Relaxed point defects in CsPrSe2 (R-3m)

Each is one defect in a periodic cell, named by the atoms that it adds and removes. Nearby atoms may have rearranged, and its site needn't be the most stable one. Unless it was free, the lattice is the bulk crystal's, which may come from another functional.

One interstitial B atom (BCs12Pr12Se24, charge +2, atomic moments summing to 0.5 μB), relaxed in r2SCAN+rVV10:
49
Lattice="-8.7694 2.5315 -8.3494 -2.1923 -8.8602 -8.3494 -10.9617 1.2657 8.3494" pbc="T T T"
Pr -10.945 -3.823 -12.481
Se -6.525 -6.344 -10.956
Se -8.757 -2.481 -10.956
Se -10.926 -6.311 -10.947
Se -13.169 -2.693 -10.831
Cs -17.482 -5.077 -8.355
Cs -8.784 -5.07 -8.385
Cs -10.93 -1.275 -8.363
Cs -13.134 -5.122 -8.337
Cs -15.362 -1.273 -8.318
Se -8.771 -7.614 -5.815
Se -4.331 -7.528 -5.826
Se -6.683 -3.857 -5.835
Se -19.736 -3.799 -5.807
Se -15.333 -3.775 -5.819
Se -10.979 -3.792 -5.818
Se -13.12 0.018 -5.84
Se -8.687 0.015 -5.821
Pr -10.937 1.282 -4.258
Pr -6.618 -6.403 -4.202
Pr -10.905 -6.296 -4.167
Pr -15.196 -6.185 -4.194
Pr -17.524 -2.524 -4.178
Pr -13.14 -2.491 -4.202
Pr -8.857 -2.532 -4.201
Pr -15.304 1.255 -4.203
Pr -6.589 1.293 -4.131
Pr -4.838 -2.794 -3.931
Se -2.307 -1.334 -2.812
Se -15.324 -1.254 -2.581
Se -10.962 -1.219 -2.608
Se -13.116 2.509 -2.61
Se -13.102 -5.024 -2.53
Se -8.738 -5.048 -2.547
Se -6.725 -1.201 -2.484
Se -17.475 2.556 -2.531
Cs -13.043 0.065 -0.131
Cs -15.342 -3.72 -0.004
Cs -10.949 -3.742 -0.007
Cs -17.47 -0.033 -0.004
Cs -8.811 0.049 0.012
Cs -4.377 0.033 -0.014
Se -8.745 -2.533 2.529
Se -10.869 1.322 2.566
Se -13.285 -2.098 2.676
Se -15.035 0.933 2.676
B -13.641 -0.282 3.543
Pr -10.761 -1.206 4.154
Cs -10.971 1.26 8.325

One interstitial B atom (BCs12Pr12Se24, charge +3), relaxed in HSE06:
49
Lattice="-8.7694 2.5315 -8.3494 -2.1923 -8.8602 -8.3494 -10.9617 1.2657 8.3494" pbc="T T T"
Cs -10.958 -6.327 -16.694
Pr -10.97 -3.875 -12.467
Se -10.954 -6.328 -10.965
Se -6.624 -6.297 -10.914
Se -13.169 -2.622 -10.9
Se -8.764 -2.589 -10.917
Cs -17.483 -5.079 -8.351
Cs -13.188 -5.129 -8.347
Cs -8.791 -5.074 -8.323
Cs -15.362 -1.276 -8.344
Cs -10.944 -1.301 -8.344
Se -8.833 -7.583 -5.764
Se -4.337 -7.533 -5.797
Se -10.984 -3.858 -5.764
Se -19.762 -3.815 -5.753
Se -15.343 -3.767 -5.782
Se -6.626 -3.826 -5.771
Se -13.126 0.014 -5.829
Se -8.693 0.01 -5.795
Pr -10.956 1.27 -4.271
Pr -6.595 -6.388 -4.214
Pr -17.535 -2.531 -4.198
Pr -13.127 -2.473 -4.218
Pr -8.83 -2.519 -4.214
Pr -15.28 1.258 -4.221
Pr -10.868 -6.275 -4.074
Pr -6.645 1.295 -4.119
Pr -15.326 -6.012 -4.025
Pr -4.687 -2.706 -4.019
Se -2.205 -1.272 -2.889
Se -15.352 -1.27 -2.651
Se -10.946 -1.231 -2.661
Se -13.118 2.528 -2.661
Se -8.771 -5.066 -2.595
Se -13.096 -5.005 -2.551
Se -6.661 -1.236 -2.551
Se -17.458 2.549 -2.554
Cs -13.161 -0.002 -0.31
Cs -15.333 -3.702 0.016
Cs -10.948 -3.739 -0.002
Cs -17.447 -0.036 0.014
Cs -8.845 0.004 0.004
Cs -4.406 0.033 0.007
Se -8.74 -2.544 2.567
Se -11.427 0.997 2.638
Se -13.172 -2.024 2.656
Se -14.917 1.002 2.657
B -13.169 -0.006 3.329
Pr -10.679 -1.406 4.322

One interstitial B atom (BCs12Pr12Se24, charge +2, atomic moments summing to 0.5 μB), loosely relaxed in HSE06:
49
Lattice="-8.7694 2.5315 -8.3494 -2.1923 -8.8602 -8.3494 -10.9617 1.2657 8.3494" pbc="T T T"
Pr -10.952 -3.84 -12.466
Se -10.931 -6.311 -10.967
Se -6.53 -6.349 -10.988
Se -8.762 -2.479 -10.989
Se -13.177 -2.684 -10.861
Cs -17.487 -5.058 -8.389
Cs -8.775 -5.066 -8.378
Cs -13.132 -5.102 -8.33
Cs -15.37 -1.279 -8.312
Cs -10.929 -1.296 -8.347
Se -8.771 -7.613 -5.781
Se -4.334 -7.534 -5.792
Se -6.679 -3.856 -5.797
Se -19.744 -3.803 -5.765
Se -15.336 -3.775 -5.793
Se -10.975 -3.792 -5.783
Se -13.121 0.018 -5.81
Se -8.691 0.013 -5.789
Pr -10.944 1.275 -4.256
Pr -6.625 -6.41 -4.195
Pr -10.908 -6.299 -4.165
Pr -15.181 -6.177 -4.199
Pr -17.529 -2.526 -4.177
Pr -13.138 -2.486 -4.202
Pr -8.863 -2.536 -4.195
Pr -15.299 1.254 -4.2
Pr -6.611 1.297 -4.116
Pr -4.825 -2.786 -3.938
Se -2.292 -1.323 -2.834
Se -8.744 -5.05 -2.576
Se -13.103 -5.017 -2.561
Se -15.329 -1.26 -2.614
Se -10.963 -1.222 -2.633
Se -17.478 2.55 -2.561
Se -13.116 2.504 -2.633
Se -6.723 -1.21 -2.511
Cs -13.046 0.06 -0.154
Cs -13.141 -7.587 -0.001
Cs -10.933 -3.754 -0.038
Cs -15.354 -3.731 -0.025
Cs -17.482 -0.038 -0.025
Cs -8.794 0.038 0.018
Cs -4.393 0.045 0.002
Se -8.744 -2.532 2.557
Se -10.865 1.321 2.585
Se -13.275 -2.083 2.687
Se -15.018 0.939 2.687
B -13.643 -0.28 3.55
Pr -10.75 -1.199 4.149

One interstitial B atom (BCs12Pr12Se24, charge +1), relaxed in HSE06:
49
Lattice="-8.7694 2.5315 -8.3494 -2.1923 -8.8602 -8.3494 -10.9617 1.2657 8.3494" pbc="T T T"
Pr -10.943 -3.804 -12.471
Se -6.503 -6.366 -11.015
Se -10.921 -6.306 -10.976
Se -8.764 -2.455 -11.015
Se -13.181 -2.684 -10.858
Cs -17.497 -5.071 -8.378
Cs -8.77 -5.062 -8.388
Cs -13.118 -5.06 -8.35
Cs -15.367 -1.277 -8.283
Cs -10.933 -1.299 -8.342
Se -8.742 -7.612 -5.771
Se -4.336 -7.544 -5.788
Se -6.684 -3.858 -5.789
Se -19.747 -3.807 -5.78
Se -15.331 -3.819 -5.794
Se -10.96 -3.766 -5.775
Se -13.135 0.01 -5.795
Se -8.7 0.017 -5.785
Pr -15.14 -6.369 -4.281
Pr -6.609 -6.4 -4.185
Pr -17.531 -2.529 -4.191
Pr -13.16 -2.526 -4.197
Pr -8.849 -2.526 -4.184
Pr -15.343 1.254 -4.195
Pr -10.952 1.272 -4.24
Pr -10.887 -6.284 -4.147
Pr -6.57 1.286 -4.12
Pr -4.77 -2.754 -3.945
Se -2.392 -1.382 -2.72
Se -13.113 -5.057 -2.574
Se -8.716 -5.035 -2.552
Se -15.335 -1.264 -2.605
Se -10.977 -1.228 -2.621
Se -13.13 2.499 -2.62
Se -17.511 2.565 -2.573
Se -6.726 -1.214 -2.509
Cs -13.03 0.074 -0.086
Cs -10.949 -3.756 -0.03
Cs -15.361 -3.748 -0.039
Cs -17.503 -0.037 -0.037
Cs -8.75 0.03 -0.002
Cs -4.397 0.044 0.009
Cs -0.015 -0.005 -0.021
Se -10.693 1.417 2.478
Se -8.781 -2.507 2.559
Se -13.331 -2.116 2.715
Se -15.08 0.909 2.719
B -13.525 -0.209 3.572
Pr -10.895 -1.068 4.071

One interstitial Cu atom (Cs12CuPr12Se24, charge +2, atomic moments summing to 0.7 μB), loosely relaxed in r2SCAN+rVV10:
49
Lattice="-8.7694 2.5315 -8.3494 -2.1923 -8.8602 -8.3494 -10.9617 1.2657 8.3494" pbc="T T T"
Pr -10.968 -3.832 -12.484
Se -10.956 -6.329 -10.9
Se -6.611 -6.298 -10.857
Se -13.169 -2.604 -10.854
Se -8.756 -2.582 -10.858
Cs -17.5 -5.072 -8.322
Cs -13.168 -5.12 -8.324
Cs -8.802 -5.085 -8.312
Cs -15.365 -1.282 -8.334
Cs -10.953 -1.285 -8.321
Cs -8.769 2.526 -8.327
Se -8.809 -7.604 -5.784
Se -4.366 -7.56 -5.796
Se -19.741 -3.807 -5.78
Se -15.34 -3.766 -5.79
Se -10.986 -3.833 -5.783
Se -6.624 -3.828 -5.782
Se -13.131 0.009 -5.811
Se -8.726 -0.008 -5.796
Pr -6.607 -6.371 -4.176
Pr -17.534 -2.533 -4.171
Pr -13.133 -2.494 -4.186
Pr -8.817 -2.543 -4.176
Pr -15.3 1.258 -4.186
Pr -10.939 1.274 -4.213
Pr -10.93 -6.315 -4.122
Pr -6.608 1.273 -4.134
Pr -15.331 -6.087 -4.047
Pr -4.613 -2.668 -4.045
Se -2.196 -1.272 -2.705
Se -15.348 -1.271 -2.577
Se -10.952 -1.248 -2.58
Se -13.13 2.524 -2.58
Se -8.781 -5.075 -2.542
Se -13.108 -5.018 -2.503
Se -6.643 -1.249 -2.504
Se -17.474 2.541 -2.503
Cs -13.148 0 -0.219
Cs -10.947 -3.766 0.028
Cs -15.336 -3.739 0.04
Cs -17.479 -0.028 0.038
Cs -8.822 0.01 0.026
Cs -4.393 0.01 0.029
Se -8.734 -2.549 2.558
Se -13.154 -2.385 2.658
Se -15.218 1.187 2.66
Se -11.099 1.183 2.65
Cu -13.167 -0.01 3.143
Pr -10.74 -1.379 4.3

One interstitial Cu atom (Cs23CuPr23Se46, charge +1), relaxed in r2SCAN+rVV10:
93
Lattice="-13.154 2.5315 -8.3494 -10.9617 -11.3917 0 -13.154 5.063 8.3494" pbc="T T T"
Se -26.306 -7.59 -5.807
Se -21.912 -7.596 -5.8
Se -24.113 -3.78 -5.789
Se -19.728 -3.806 -5.771
Se -15.357 -3.786 -5.791
Se -17.544 -0.005 -5.798
Se -13.146 -0.006 -5.807
Pr -28.498 -6.322 -4.197
Pr -24.108 -6.324 -4.195
Pr -19.733 -6.333 -4.162
Pr -15.367 -6.285 -4.157
Pr -26.314 -2.52 -4.184
Pr -21.92 -2.544 -4.151
Pr -17.545 -2.521 -4.159
Pr -13.17 -2.518 -4.165
Pr -19.733 1.256 -4.177
Pr -15.344 1.263 -4.197
Pr -10.955 1.262 -4.19
Pr -6.58 1.267 -4.146
Se -19.721 -8.88 -2.553
Se -26.31 -5.043 -2.584
Se -28.515 -1.248 -2.556
Se -17.544 2.53 -2.587
Se -13.136 2.525 -2.587
Se -15.384 -8.823 -2.508
Se -30.674 -5.056 -2.548
Se -21.929 -5.081 -2.539
Se -17.551 -5.054 -2.54
Se -13.161 -5.048 -2.546
Se -24.128 -1.284 -2.54
Se -19.733 -1.259 -2.539
Se -10.979 -1.253 -2.548
Se -6.627 -1.261 -2.513
Se -15.349 -1.246 -2.547
Se -21.912 2.526 -2.543
Cs -15.34 3.797 -0.205
Cs -21.938 -7.617 -0.002
Cs -17.575 -7.578 0.02
Cs -13.159 -7.554 0.027
Cs -8.754 -7.578 0.023
Cs -32.855 -3.796 0.02
Cs -28.479 -3.802 0.004
Cs -24.138 -3.82 0.005
Cs -19.737 -3.791 0.013
Cs -15.353 -3.776 0.003
Cs -10.975 -3.78 0.006
Cs -6.607 -3.82 0.036
Cs -30.711 -0.043 0.016
Cs -26.317 -0.014 0.018
Cs -21.945 -0.021 0.005
Cs -17.537 0.028 0.004
Cs -13.164 0.03 0.002
Cs -8.788 -0.008 0.016
Cs -4.38 -0.01 0.004
Cs -0.006 -0.007 0.001
Cs -28.506 3.802 0.006
Cs -24.08 3.778 0.028
Cs -19.7 3.785 -0.002
Se -6.575 1.261 2.548
Se -24.226 -6.398 2.591
Se -19.764 -6.327 2.574
Se -15.363 -6.31 2.555
Se -30.675 -2.558 2.578
Se -21.955 -2.564 2.57
Se -26.314 -2.5 2.578
Se -17.54 -2.511 2.569
Se -13.169 -2.496 2.564
Se -8.776 -2.547 2.568
Se -19.775 1.241 2.57
Se -10.93 1.244 2.58
Se -24.128 1.269 2.564
Se -15.35 1.39 2.591
Se -17.43 4.997 2.59
Se -21.884 5.053 2.564
Cu -15.346 3.794 3.098
Pr -21.931 -5.074 4.199
Pr -17.547 -5.064 4.176
Pr -19.768 -1.3 4.181
Pr -15.354 -1.273 4.195
Pr -10.937 -1.301 4.196
Pr -24.117 -1.229 4.194
Pr -21.968 2.529 4.192
Pr -8.725 2.521 4.19
Pr -26.314 -4.891 4.295
Pr -17.696 2.436 4.286
Pr -13.003 2.439 4.294
Se -15.352 3.79 5.715
Se -24.086 -3.761 5.838
Se -19.76 -3.819 5.795
Se -17.568 -0.06 5.833
Se -13.148 -0.052 5.838
Se -21.928 0.001 5.807
Se -10.911 3.802 5.839

One interstitial Cu atom (Cs12CuPr12Se24, charge +2, atomic moments summing to 0.7 μB), relaxed in HSE06:
49
Lattice="-8.7694 2.5315 -8.3494 -2.1923 -8.8602 -8.3494 -10.9617 1.2657 8.3494" pbc="T T T"
Cs -10.947 -6.325 -16.665
Pr -10.963 -3.84 -12.477
Se -10.961 -6.333 -10.937
Se -6.605 -6.299 -10.887
Se -13.173 -2.6 -10.895
Se -8.754 -2.576 -10.888
Cs -17.507 -5.067 -8.338
Cs -13.168 -5.107 -8.337
Cs -8.794 -5.081 -8.316
Cs -15.362 -1.279 -8.331
Cs -10.951 -1.298 -8.31
Se -8.816 -7.601 -5.753
Se -4.361 -7.561 -5.759
Se -15.342 -3.757 -5.753
Se -10.986 -3.84 -5.754
Se -13.135 0.006 -5.795
Se -8.725 -0.002 -5.758
Se -19.744 -3.809 -5.743
Se -6.63 -3.833 -5.746
Pr -6.611 -6.383 -4.174
Pr -17.54 -2.536 -4.161
Pr -13.122 -2.48 -4.18
Pr -8.829 -2.541 -4.174
Pr -15.281 1.26 -4.18
Pr -10.952 1.268 -4.213
Pr -10.921 -6.308 -4.104
Pr -15.334 -6.07 -4.051
Pr -4.629 -2.676 -4.052
Pr -6.611 1.279 -4.127
Se -2.197 -1.272 -2.744
Se -8.775 -5.071 -2.57
Se -15.35 -1.273 -2.609
Se -10.944 -1.244 -2.599
Se -13.123 2.53 -2.598
Se -13.119 -5.013 -2.538
Se -6.642 -1.255 -2.544
Se -17.474 2.53 -2.54
Cs -13.151 -0.002 -0.257
Cs -10.945 -3.774 0.012
Cs -15.341 -3.745 0.032
Cs -17.487 -0.029 0.032
Cs -8.811 0.003 0.012
Cs -4.403 0.019 0.039
Se -8.728 -2.554 2.596
Se -13.158 -2.393 2.697
Se -15.224 1.188 2.697
Se -11.094 1.185 2.697
Cu -13.166 -0.01 3.139
Pr -10.728 -1.391 4.297

One interstitial Cu atom (Cs12CuPr12Se24, charge +1), relaxed in HSE06:
49
Lattice="-8.7694 2.5315 -8.3494 -2.1923 -8.8602 -8.3494 -10.9617 1.2657 8.3494" pbc="T T T"
Pr -10.963 -3.816 -12.495
Se -10.945 -6.327 -10.934
Se -6.606 -6.306 -10.892
Se -13.169 -2.591 -10.888
Se -8.76 -2.577 -10.891
Cs -17.506 -5.074 -8.324
Cs -13.163 -5.11 -8.328
Cs -8.791 -5.082 -8.322
Cs -4.38 -5.017 -8.307
Cs -15.367 -1.279 -8.326
Cs -10.954 -1.278 -8.334
Cs -6.529 -1.293 -8.307
Cs -8.769 2.531 -8.335
Se -4.372 -7.566 -5.765
Se -10.979 -3.831 -5.754
Se -13.137 0.006 -5.774
Se -8.735 -0.008 -5.764
Se -8.804 -7.599 -5.749
Se -19.734 -3.802 -5.749
Se -15.344 -3.783 -5.74
Se -6.605 -3.818 -5.734
Pr -6.6 -6.358 -4.168
Pr -17.537 -2.535 -4.161
Pr -13.137 -2.509 -4.177
Pr -8.803 -2.544 -4.17
Pr -15.314 1.261 -4.175
Pr -10.938 1.276 -4.201
Pr -10.954 -6.327 -4.129
Pr -6.588 1.267 -4.148
Pr -15.338 -6.171 -4.044
Pr -4.536 -2.621 -4.044
Se -8.788 -5.078 -2.573
Se -15.345 -1.271 -2.6
Se -2.196 -1.271 -2.634
Se -10.949 -1.249 -2.605
Se -13.131 2.527 -2.603
Se -13.121 -5.025 -2.534
Se -6.634 -1.254 -2.541
Se -17.483 2.537 -2.533
Cs -13.151 -0.004 -0.205
Cs -10.952 -3.768 0.024
Cs -8.808 0.007 0.018
Cs -4.388 0.01 0.014
Se -8.752 -2.544 2.611
Se -13.155 -2.42 2.641
Se -15.244 1.205 2.637
Se -11.07 1.2 2.638
Cu -13.159 -0.01 3.11
Pr -10.816 -1.341 4.308

One interstitial Cu atom (Cs12CuPr12Se24, atomic moments summing to 0.3 μB), relaxed in HSE06:
49
Lattice="-8.7694 2.5315 -8.3494 -2.1923 -8.8602 -8.3494 -10.9617 1.2657 8.3494" pbc="T T T"
Cs -10.953 -6.331 -16.681
Pr -10.963 -3.812 -12.499
Se -10.946 -6.32 -10.939
Se -6.606 -6.298 -10.868
Se -13.165 -2.587 -10.887
Se -8.758 -2.574 -10.87
Cs -17.513 -5.075 -8.323
Cs -13.158 -5.104 -8.32
Cs -8.799 -5.084 -8.316
Cs -4.377 -5.018 -8.31
Cs -15.359 -1.277 -8.321
Cs -10.959 -1.277 -8.33
Cs -6.528 -1.288 -8.308
Se -8.801 -7.608 -5.753
Se -4.374 -7.573 -5.784
Se -15.344 -3.792 -5.765
Se -10.985 -3.831 -5.752
Se -6.606 -3.821 -5.757
Se -13.141 0.001 -5.778
Se -8.739 -0.015 -5.786
Se -19.729 -3.802 -5.746
Pr -6.604 -6.357 -4.17
Pr -17.528 -2.532 -4.16
Pr -13.142 -2.507 -4.179
Pr -8.804 -2.544 -4.171
Pr -15.314 1.259 -4.179
Pr -10.938 1.273 -4.204
Pr -6.585 1.265 -4.151
Pr -10.957 -6.329 -4.133
Pr -4.539 -2.623 -4.051
Pr -15.339 -6.173 -4.047
Se -8.787 -5.072 -2.552
Se -15.34 -1.263 -2.59
Se -2.193 -1.265 -2.607
Se -10.948 -1.245 -2.581
Se -13.129 2.533 -2.582
Se -13.119 -5.014 -2.533
Se -6.631 -1.25 -2.538
Se -17.478 2.537 -2.535
Cs -13.159 -0.007 -0.205
Cs -10.956 -3.773 0.025
Cs -8.801 0.01 0.03
Cs -4.391 0.001 0.021
Se -8.755 -2.544 2.587
Se -13.157 -2.423 2.63
Se -15.252 1.197 2.63
Se -11.065 1.195 2.617
Cu -13.159 -0.01 3.115
Pr -10.815 -1.345 4.302

One interstitial Cu atom (Cs12CuPr12Se24, charge +3, atomic moments summing to 1.4 μB), relaxed in HSE06:
49
Lattice="-8.7694 2.5315 -8.3494 -2.1923 -8.8602 -8.3494 -10.9617 1.2657 8.3494" pbc="T T T"
Cs -10.94 -6.315 -16.661
Pr -10.956 -3.844 -12.468
Se -10.954 -6.323 -10.942
Se -6.608 -6.289 -10.882
Se -13.173 -2.592 -10.891
Se -8.752 -2.575 -10.882
Cs -17.496 -5.054 -8.329
Cs -13.171 -5.099 -8.326
Cs -8.793 -5.075 -8.312
Cs -15.351 -1.267 -8.323
Cs -10.947 -1.292 -8.309
Se -8.818 -7.587 -5.752
Se -4.348 -7.546 -5.759
Se -15.336 -3.76 -5.757
Se -10.98 -3.841 -5.753
Se -6.615 -3.818 -5.756
Se -13.133 0.014 -5.797
Se -8.711 0.011 -5.76
Se -19.747 -3.804 -5.731
Pr -6.6 -6.387 -4.19
Pr -17.534 -2.527 -4.165
Pr -13.125 -2.468 -4.19
Pr -8.832 -2.52 -4.191
Pr -15.277 1.261 -4.19
Pr -10.951 1.274 -4.225
Pr -10.911 -6.297 -4.103
Pr -6.616 1.297 -4.119
Pr -15.332 -6.034 -4.03
Pr -4.648 -2.683 -4.038
Se -2.191 -1.263 -2.752
Se -8.769 -5.061 -2.587
Se -15.343 -1.262 -2.617
Se -10.938 -1.243 -2.61
Se -13.123 2.543 -2.61
Se -13.106 -5.008 -2.535
Se -6.64 -1.25 -2.543
Se -17.469 2.547 -2.535
Cs -13.146 0.007 -0.265
Cs -10.935 -3.761 0.021
Cs -15.339 -3.738 0.025
Cs -17.486 -0.022 0.025
Cs -8.81 0.007 0.023
Cs -4.402 0.028 0.04
Se -8.732 -2.54 2.592
Se -13.144 -2.368 2.696
Se -15.199 1.194 2.697
Se -11.116 1.179 2.699
Cu -13.17 -0.009 3.142
Pr -10.7 -1.399 4.318

One interstitial Cl atom (ClCs12Pr12Se24, charge +1), loosely relaxed in r2SCAN+rVV10:
49
Lattice="-8.7694 2.5315 -8.3494 -2.1923 -8.8602 -8.3494 -10.9617 1.2657 8.3494" pbc="T T T"
Pr -10.747 -3.878 -12.166
Se -6.602 -6.296 -10.986
Se -13.058 -2.469 -10.878
Se -10.912 -6.401 -10.806
Se -8.649 -2.396 -10.847
Cs -17.497 -4.965 -8.308
Cs -13.122 -4.988 -8.305
Cs -8.758 -4.988 -8.291
Cs -10.926 -1.123 -8.314
Se -3.291 -5.876 -6.231
Se -4.646 -7.779 -5.861
Se -8.745 -7.434 -5.765
Se -15.306 -3.713 -5.792
Se -10.94 -3.686 -5.784
Se -6.581 -3.688 -5.759
Se -13.096 0.141 -5.782
Se -8.775 0.071 -5.762
Se -19.667 -3.761 -5.693
Pr -15.315 -6.255 -4.177
Pr -8.756 -2.46 -4.156
Pr -4.351 -2.487 -4.172
Pr -17.48 -2.428 -4.218
Pr -13.142 -2.433 -4.183
Pr -6.524 1.262 -4.213
Pr -15.285 1.428 -4.202
Pr -10.944 -6.175 -4.135
Pr -6.578 -6.186 -4.109
Pr -10.925 1.202 -4.04
Se -6.508 -1.256 -2.587
Se -2.151 -1.192 -2.556
Se -15.299 -1.058 -2.639
Se -8.754 -4.954 -2.488
Se -13.191 -4.929 -2.547
Se -10.942 -1.257 -2.476
Se -13.107 2.647 -2.542
Se -17.454 2.698 -2.497
Cs -15.804 -3.39 -0.372
Cs -4.473 0.053 -0.105
Cs -13.165 -7.426 0.048
Cs -6.53 -3.707 0.033
Cs -13.11 0.137 -0.029
Cs -17.518 0.169 0.032
Cs -11.102 -3.758 0.111
Cs -8.703 0.008 0.051
Se -15.294 1.282 2.545
Se -8.765 -2.421 2.572
Cl -12.899 -2.009 2.592
Se -10.895 1.361 2.584
Pr -10.793 -1.063 4.295

One interstitial Cl atom (ClCs12Pr12Se24, charge +3), loosely relaxed in r2SCAN+rVV10:
49
Lattice="-8.7694 2.5315 -8.3494 -2.1923 -8.8602 -8.3494 -10.9617 1.2657 8.3494" pbc="T T T"
Pr -11.019 -3.759 -13.189
Cl -11.001 -6.778 -10.863
Se -6.64 -6.356 -10.902
Se -12.931 -2.514 -10.933
Se -8.891 -2.43 -10.857
Se -10.884 -3.621 -10.328
Cs -17.544 -5.122 -8.399
Cs -4.438 -5.118 -8.414
Cs -8.759 2.407 -8.403
Cs -13.227 -5.162 -8.27
Cs -15.347 -1.305 -8.313
Cs -6.567 -1.319 -8.28
Cs -8.656 -5.183 -8.197
Cs -10.969 -1.021 -8.128
Se -4.44 -7.754 -5.872
Se -8.798 -7.701 -5.791
Se -19.716 -3.913 -5.819
Se -15.354 -3.849 -5.799
Se -10.953 -3.839 -5.79
Se -6.482 -3.908 -5.711
Se -13.216 -0.063 -5.733
Se -8.745 -0.042 -5.715
Pr -6.671 -6.506 -4.26
Pr -4.35 -2.41 -4.279
Pr -17.478 -2.655 -4.242
Pr -8.738 -2.614 -4.157
Pr -11.042 1.112 -4.184
Pr -6.545 1.158 -4.167
Pr -10.958 -6.351 -4.147
Pr -15.338 -6.334 -4.129
Pr -13.146 -2.602 -4.139
Pr -15.406 1.169 -4.122
Se -8.684 -5.157 -2.571
Se -10.954 -1.344 -2.554
Se -6.521 -1.349 -2.57
Se -2.19 -1.317 -2.597
Se -17.588 2.455 -2.566
Se -13.123 2.487 -2.571
Se -13.144 -5.12 -2.529
Se -15.432 -1.356 -2.547
Cs -10.873 -3.867 -0.072
Cs -13.182 0.026 -0.075
Cs -8.776 -0.158 0.035
Cs -4.419 -0.091 -0.025
Se -13.142 -2.432 2.387
Se -15.345 1.298 2.538
Se -10.97 1.302 2.528
Se -8.832 -2.627 2.617
Pr -10.969 -1.133 4.056

One interstitial Cl atom (ClCs12Pr12Se24, atomic moments summing to 0.7 μB), relaxed in r2SCAN+rVV10:
49
Lattice="-8.7694 2.5315 -8.3494 -2.1923 -8.8602 -8.3494 -10.9617 1.2657 8.3494" pbc="T T T"
Pr -10.926 -3.795 -12.491
Se -13.142 -2.482 -10.961
Se -10.966 -6.328 -10.859
Se -6.566 -6.323 -10.891
Se -8.757 -2.525 -10.889
Cs -4.255 -5.469 -8.459
Cs -6.871 -0.949 -8.461
Cs -8.765 -5.058 -8.376
Cs -10.997 -1.239 -8.363
Cs -17.532 -5.007 -8.338
Cs -13.144 -5.018 -8.337
Cl -4.797 -2.764 -7.156
Se -8.707 -7.622 -5.805
Se -19.731 -3.798 -5.786
Se -15.332 -3.764 -5.788
Se -10.954 -3.73 -5.804
Se -13.14 0.011 -5.776
Se -4.373 -7.646 -5.732
Se -6.858 -3.955 -5.66
Se -8.807 0.036 -5.749
Pr -4.357 -2.517 -4.368
Pr -10.911 -6.301 -4.259
Pr -15.313 -6.31 -4.184
Pr -13.174 -2.513 -4.162
Pr -15.344 1.239 -4.162
Pr -6.539 -6.448 -4.091
Pr -17.528 -2.525 -4.148
Pr -8.857 -2.429 -4.091
Pr -10.961 1.253 -4.121
Pr -6.565 1.292 -4.143
Se -13.054 -5.068 -2.609
Se -8.721 -5.032 -2.602
Se -6.524 -1.284 -2.611
Se -2.206 -1.274 -2.613
Se -17.497 2.619 -2.607
Se -15.352 -1.27 -2.546
Se -10.993 -1.258 -2.477
Se -13.152 2.496 -2.49
Cs -13.141 -7.593 -0.008
Cs -10.908 -3.816 0.008
Cs -6.533 -3.774 -0.023
Cs -13.137 0.008 0.044
Cs -8.727 -0.012 0.009
Cs -4.38 -0.045 -0.016
Se -10.925 1.285 2.534
Se -12.965 -2.615 2.594
Se -8.737 -2.535 2.559
Se -15.325 1.473 2.6
Pr -10.931 -1.249 4.166

One interstitial Cl atom (ClCs12Pr12Se24, charge +2, atomic moments summing to 0.6 μB), relaxed in r2SCAN+rVV10:
49
Lattice="-8.7694 2.5315 -8.3494 -2.1923 -8.8602 -8.3494 -10.9617 1.2657 8.3494" pbc="T T T"
Pr -11.02 -3.956 -12.903
Cl -10.985 -6.552 -11.085
Se -6.604 -6.385 -10.927
Se -13.256 -2.596 -10.921
Se -8.567 -2.491 -10.832
Se -10.818 -3.205 -10.196
Cs -17.507 -5.14 -8.397
Cs -4.42 -5.125 -8.391
Cs -13.134 -5.165 -8.329
Cs -8.712 -5.187 -8.273
Cs -15.38 -1.312 -8.324
Cs -6.524 -1.281 -8.274
Cs -10.989 -0.793 -8.074
Se -4.464 -7.766 -5.868
Se -8.814 -7.703 -5.803
Se -19.699 -3.917 -5.837
Se -15.318 -3.884 -5.827
Se -6.551 -3.886 -5.773
Se -10.966 -3.815 -5.811
Se -13.257 -0.051 -5.727
Se -8.727 -0.038 -5.715
Pr -17.46 -2.658 -4.266
Pr -6.669 -6.466 -4.248
Pr -15.324 -6.379 -4.162
Pr -10.967 -6.351 -4.185
Pr -13.155 -2.608 -4.157
Pr -8.763 -2.612 -4.178
Pr -4.374 -2.554 -4.216
Pr -11.066 1.113 -4.197
Pr -6.49 1.139 -4.221
Pr -15.419 1.184 -4.122
Se -8.74 -5.15 -2.576
Se -13.154 -5.124 -2.552
Se -15.409 -1.36 -2.555
Se -10.958 -1.332 -2.552
Se -6.557 -1.328 -2.578
Se -2.193 -1.325 -2.606
Se -17.58 2.492 -2.568
Se -13.132 2.46 -2.566
Cs -19.709 3.717 -0.057
Cs -10.927 -3.871 -0.038
Cs -13.173 -0.088 -0.03
Cs -8.778 -0.062 -0.02
Cs -4.447 -0.067 -0.042
Se -13.151 -2.623 2.531
Se -15.313 1.208 2.545
Se -10.961 1.232 2.526
Se -8.808 -2.605 2.571
Pr -10.965 -1.23 4.105
